Relaxed structures from a DFT study of AlH3 adsorbed on Ru(0001)

They can include metastable forms and reference structures, such as a clean host or a free molecule. Learned potentials proposed many of the starting structures, and made any amorphous part.

A slab (AlH3Ru64), relaxed in rev-vdW-DF2 with the first 32 atoms held:
68
Lattice="10.8425 0 0 -5.4212 9.3898 0 0 0 22.5" pbc="T T F"
Ru 0 1.565 6
Ru 2.711 1.565 6
Ru 5.421 1.565 6
Ru 8.132 1.565 6
Ru -1.355 3.912 6
Ru 1.355 3.912 6
Ru 4.066 3.912 6
Ru 6.777 3.912 6
Ru -2.711 6.26 6
Ru 0 6.26 6
Ru 2.711 6.26 6
Ru 5.421 6.26 6
Ru -4.066 8.607 6
Ru -1.355 8.607 6
Ru 1.355 8.607 6
Ru 4.066 8.607 6
Ru 1.355 0.783 8.138
Ru 4.066 0.783 8.138
Ru 6.777 0.783 8.138
Ru 9.487 0.783 8.138
Ru 0 3.13 8.138
Ru 2.711 3.13 8.138
Ru 5.421 3.13 8.138
Ru 8.132 3.13 8.138
Ru -1.355 5.477 8.138
Ru 1.355 5.477 8.138
Ru 4.066 5.477 8.138
Ru 6.777 5.477 8.138
Ru -2.711 7.825 8.138
Ru 0 7.825 8.138
Ru 2.711 7.825 8.138
Ru 5.421 7.825 8.138
Ru 0.004 1.55 10.263
Ru 2.715 1.564 10.264
Ru 5.429 1.561 10.268
Ru 8.147 1.559 10.254
Ru -1.362 3.903 10.255
Ru 1.366 3.914 10.258
Ru 4.069 3.905 10.277
Ru 6.787 3.914 10.254
Ru -2.714 6.26 10.261
Ru 0.014 6.254 10.258
Ru 2.721 6.257 10.278
Ru 5.425 6.256 10.275
Ru -4.054 8.605 10.285
Ru -1.347 8.599 10.265
Ru 1.358 8.601 10.275
Ru 4.072 8.598 10.275
Ru 1.369 0.765 12.329
Ru 4.067 0.78 12.329
Ru 6.788 0.792 12.329
Ru 9.483 0.768 12.332
Ru 2.73 3.131 12.33
Ru 5.439 3.131 12.331
Ru 8.073 3.089 12.348
Ru 1.394 5.497 12.327
Ru 4.069 5.467 12.332
Ru 6.768 5.473 12.331
Ru -2.716 7.839 12.33
Ru 0.018 7.835 12.33
Ru 2.709 7.824 12.331
Ru 5.43 7.824 12.333
Ru 0.051 3.101 12.381
Ru -1.351 5.53 12.384
H 0.349 3.093 14.041
H -1.216 5.785 14.046
Al -1.361 3.9 14.344
H -1.517 3.809 15.916

A slab (AlH3Ru64), relaxed in rev-vdW-DF2 with the first 32 atoms held:
68
Lattice="10.8425 0 0 -5.4212 9.3898 0 0 0 22.5" pbc="T T F"
Ru 0 1.565 6
Ru 2.711 1.565 6
Ru 5.421 1.565 6
Ru 8.132 1.565 6
Ru -1.355 3.912 6
Ru 1.355 3.912 6
Ru 4.066 3.912 6
Ru 6.777 3.912 6
Ru -2.711 6.26 6
Ru 0 6.26 6
Ru 2.711 6.26 6
Ru 5.421 6.26 6
Ru -4.066 8.607 6
Ru -1.355 8.607 6
Ru 1.355 8.607 6
Ru 4.066 8.607 6
Ru 1.355 0.783 8.138
Ru 4.066 0.783 8.138
Ru 6.777 0.783 8.138
Ru 9.487 0.783 8.138
Ru 0 3.13 8.138
Ru 2.711 3.13 8.138
Ru 5.421 3.13 8.138
Ru 8.132 3.13 8.138
Ru -1.355 5.477 8.138
Ru 1.355 5.477 8.138
Ru 4.066 5.477 8.138
Ru 6.777 5.477 8.138
Ru -2.711 7.825 8.138
Ru 0 7.825 8.138
Ru 2.711 7.825 8.138
Ru 5.421 7.825 8.138
Ru -4.064 8.606 10.245
Ru 0.01 1.564 10.279
Ru 2.723 1.558 10.275
Ru 5.43 1.556 10.267
Ru 8.137 1.562 10.282
Ru -1.347 3.898 10.255
Ru 1.362 3.912 10.275
Ru 4.076 3.907 10.27
Ru 6.788 3.909 10.267
Ru -2.71 6.261 10.255
Ru 0.013 6.252 10.259
Ru 2.714 6.254 10.275
Ru 5.434 6.253 10.275
Ru -1.356 8.607 10.255
Ru 1.372 8.607 10.255
Ru 4.072 8.599 10.279
Ru 1.37 0.776 12.329
Ru 4.064 0.791 12.336
Ru 6.789 0.8 12.33
Ru 9.493 0.779 12.332
Ru 0.015 3.107 12.33
Ru 2.717 3.127 12.331
Ru 5.43 3.125 12.333
Ru 8.123 3.11 12.33
Ru 1.399 5.452 12.334
Ru 4.072 5.474 12.331
Ru 6.768 5.475 12.336
Ru -2.732 7.837 12.336
Ru 2.737 7.824 12.33
Ru 5.434 7.816 12.329
Ru -1.347 5.434 12.384
Ru 0.042 7.84 12.384
H -1.191 5.175 14.047
H 0.344 7.834 14.047
Al -1.364 7.048 14.368
H -1.501 7.126 15.943
